Relaxed structures: F-43m BP(110) on Cmcm Sr2Ta2O7(010)

3 cells of BP(110) on 2 of Sr2Ta2O7(010), with [1-1-2] along [001]; the film is strained by +2.6% and +0.9% in the plane and −0.4% along its normal. The learned potential PET-MAD placed the film on the substrate, for up to three pairs of terminations. DFT then relaxed up to 6 Å on each side of the interface, with the rest of the substrate held and the rest of the film rigid, and the same atoms of each slab alone.

The interface (42 B, 56 O, 42 P, 16 Sr and 16 Ta atoms), relaxed in r2SCAN+rVV10:
172
Lattice="0 5.6893 0 -7.9098 0 0 0 0 64" pbc="T T F"
O -5.931 2.858 7.717
O -1.976 2.858 7.717
O -5.932 5.657 7.729
O -1.977 5.657 7.729
Sr -3.955 4.257 8.223
Sr 0 4.257 8.223
Ta -5.931 1.418 8.836
Ta -1.976 1.418 8.836
O -3.955 1.422 9.199
O 0 1.422 9.199
O -5.933 0.03 10.566
O -1.978 0.03 10.566
O -5.935 2.824 10.558
O -1.98 2.824 10.558
Sr -7.904 1.424 11.803
Sr -3.95 1.424 11.803
Ta -5.928 4.268 11.79
Ta -1.973 4.268 11.79
O -3.955 4.267 11.999
O 0 4.267 11.999
O -5.932 0 13.28
O -1.977 0 13.28
O -5.932 2.845 13.28
O -1.977 2.845 13.28
O -3.955 1.422 14.562
O 0 1.422 14.562
Sr -3.955 4.267 14.735
Sr 0 4.267 14.735
Ta -5.932 1.422 14.777
Ta -1.977 1.422 14.777
O -5.932 2.893 15.985
O -1.977 2.893 15.985
O -5.932 5.641 15.985
O -1.977 5.641 15.985
O -3.955 4.267 17.345
O 0 4.267 17.345
Ta -5.932 4.267 17.631
Ta -1.977 4.267 17.631
O -5.932 2.907 18.902
O -1.977 2.907 18.902
O -5.932 5.627 18.902
O -1.977 5.627 18.902
Sr -3.955 1.422 19.069
Sr 0 1.422 19.069
Sr -5.932 4.267 21.084
Sr -1.977 4.267 21.084
O -3.955 0.062 21.251
O 0 0.062 21.251
O -3.955 2.783 21.251
O 0 2.783 21.251
Ta -3.955 1.422 22.522
Ta 0 1.422 22.522
O -5.932 1.422 22.808
O -1.977 1.422 22.808
O -3.955 0.048 24.168
O 0 0.048 24.168
O -3.955 2.796 24.168
O 0 2.796 24.168
Sr -5.932 1.422 25.418
Sr -1.977 1.422 25.418
Ta -3.955 4.267 25.376
Ta 0 4.267 25.376
O -5.932 4.267 25.591
O -1.977 4.267 25.591
O -3.955 0 26.873
O 0 0 26.873
O -3.955 2.845 26.873
O 0 2.845 26.873
O -1.976 1.33 28.165
O -5.931 1.53 28.183
Sr -5.928 4.252 28.336
Sr -1.971 4.29 28.34
Ta -7.907 1.424 28.372
Ta -3.952 1.431 28.368
O -7.802 5.6 29.521
O -4.055 5.618 29.538
O -3.797 2.844 29.625
O -0.159 2.827 29.644
O -1.972 4.57 30.94
O -5.928 4.014 30.975
Ta -7.9 4.339 31.286
Ta -3.956 4.35 31.279
Sr -1.972 1.419 31.854
O -7.759 0.144 32.329
O -4.111 0.114 32.373
Sr -5.916 1.755 32.404
O -3.753 2.97 32.468
O -0.163 2.984 32.51
P -2.315 1.259 35.269
P -4.987 3.136 35.278
P -7.618 5.038 35.276
B -0.459 1.072 35.729
B -3.11 2.969 35.694
B -5.761 4.857 35.717
P -4.923 0.348 36.943
B -2.964 0.305 36.939
P -2.289 4.139 36.943
B -5.6 2.207 36.969
P -7.555 2.253 36.956
B -0.328 4.103 36.962
P -2.306 1.262 38.542
B -0.332 1.253 38.558
B -2.968 3.147 38.554
P -4.941 3.162 38.555
B -5.602 5.046 38.556
P -7.578 5.059 38.553
P -4.938 0.32 40.146
B -2.96 0.31 40.146
P -7.577 2.217 40.147
P -2.302 4.11 40.143
B -5.599 2.208 40.151
B -0.325 4.106 40.151
P -2.302 1.267 41.743
B -0.325 1.259 41.743
P -4.939 3.164 41.743
B -2.962 3.155 41.743
P -7.575 5.06 41.743
B -5.599 5.052 41.743
P -4.939 0.319 43.337
B -2.962 0.311 43.337
P -7.575 2.216 43.337
B -5.599 2.207 43.337
P -2.302 4.112 43.337
B -0.325 4.104 43.337
P -2.302 1.267 44.931
B -0.325 1.259 44.931
P -4.939 3.164 44.931
B -2.962 3.155 44.931
P -7.575 5.06 44.931
B -5.599 5.052 44.931
P -4.939 0.319 46.525
B -2.962 0.311 46.525
P -7.575 2.216 46.525
B -5.599 2.207 46.525
P -2.302 4.112 46.525
B -0.325 4.104 46.525
P -2.302 1.267 48.119
B -0.325 1.259 48.119
P -4.939 3.164 48.119
B -2.962 3.155 48.119
P -7.575 5.06 48.119
B -5.599 5.052 48.119
P -4.939 0.319 49.712
B -2.962 0.311 49.712
P -7.575 2.216 49.712
B -5.599 2.207 49.712
P -2.302 4.112 49.712
B -0.325 4.104 49.712
P -2.302 1.267 51.306
B -0.325 1.259 51.306
P -4.939 3.164 51.306
B -2.962 3.155 51.306
P -7.575 5.06 51.306
B -5.599 5.052 51.306
P -4.941 0.319 52.9
B -2.964 0.308 52.894
P -7.578 2.215 52.9
B -5.601 2.204 52.894
P -2.305 4.111 52.9
B -0.328 4.101 52.894
P -2.282 1.308 54.494
B -0.324 1.266 54.509
P -4.919 3.204 54.494
B -2.96 3.163 54.509
P -7.555 5.101 54.494
B -5.597 5.059 54.509
B -3.101 0.138 55.734
B -5.738 2.035 55.734
B -0.465 3.931 55.734
P -4.962 0.318 56.188
P -7.599 2.214 56.188
P -2.326 4.111 56.188

The strained slab of F-43m BP(110) alone (42 B and 42 P atoms), relaxed in r2SCAN+rVV10:
84
Lattice="0 5.6893 0 -7.9098 0 0 0 0 34.56" pbc="T T F"
P -2.318 1.27 6.822
P -4.955 3.166 6.821
P -7.591 5.062 6.821
B -0.458 1.087 7.277
B -3.095 2.984 7.278
B -5.731 4.88 7.277
B -2.948 0.326 8.504
P -4.905 0.37 8.504
B -5.585 2.223 8.504
P -7.542 2.266 8.504
B -0.311 4.119 8.504
P -2.268 4.162 8.504
P -2.29 1.281 10.099
B -0.315 1.269 10.11
P -4.927 3.178 10.099
B -2.952 3.165 10.11
P -7.563 5.074 10.099
B -5.588 5.062 10.11
P -4.925 0.336 11.699
B -2.947 0.328 11.699
P -7.561 2.232 11.699
B -5.583 2.225 11.699
P -2.288 4.128 11.699
B -0.31 4.121 11.699
P -2.289 1.281 13.294
B -0.312 1.272 13.294
P -4.926 3.177 13.294
B -2.949 3.169 13.294
P -7.562 5.074 13.294
B -5.585 5.065 13.294
P -4.926 0.333 14.888
B -2.949 0.324 14.888
P -7.562 2.229 14.888
B -5.585 2.221 14.888
P -2.289 4.125 14.888
B -0.312 4.117 14.888
P -2.289 1.281 16.482
B -0.312 1.272 16.482
P -4.926 3.177 16.482
B -2.949 3.169 16.482
P -7.562 5.074 16.482
B -5.585 5.065 16.482
P -4.926 0.333 18.076
B -2.949 0.324 18.076
P -7.562 2.229 18.076
B -5.585 2.221 18.076
P -2.289 4.125 18.076
B -0.312 4.117 18.076
P -2.289 1.281 19.67
B -0.312 1.272 19.67
P -4.926 3.177 19.67
B -2.949 3.169 19.67
P -7.562 5.074 19.67
B -5.585 5.065 19.67
P -4.926 0.333 21.264
B -2.949 0.324 21.264
P -7.562 2.229 21.264
B -5.585 2.221 21.264
P -2.289 4.125 21.264
B -0.312 4.117 21.264
P -2.289 1.281 22.858
B -0.312 1.272 22.858
P -4.926 3.177 22.858
B -2.949 3.169 22.858
P -7.562 5.074 22.858
B -5.585 5.065 22.858
B -2.951 0.321 24.445
B -5.588 2.218 24.445
B -0.315 4.114 24.445
P -4.928 0.332 24.451
P -7.565 2.228 24.451
P -2.292 4.125 24.451
P -2.269 1.321 26.046
P -4.906 3.218 26.046
P -7.542 5.114 26.046
B -0.31 1.279 26.061
B -2.947 3.176 26.061
B -5.584 5.072 26.061
B -3.088 0.152 27.285
B -5.725 2.048 27.285
B -0.451 3.944 27.285
P -4.949 0.331 27.739
P -7.586 2.228 27.739
P -2.313 4.124 27.739
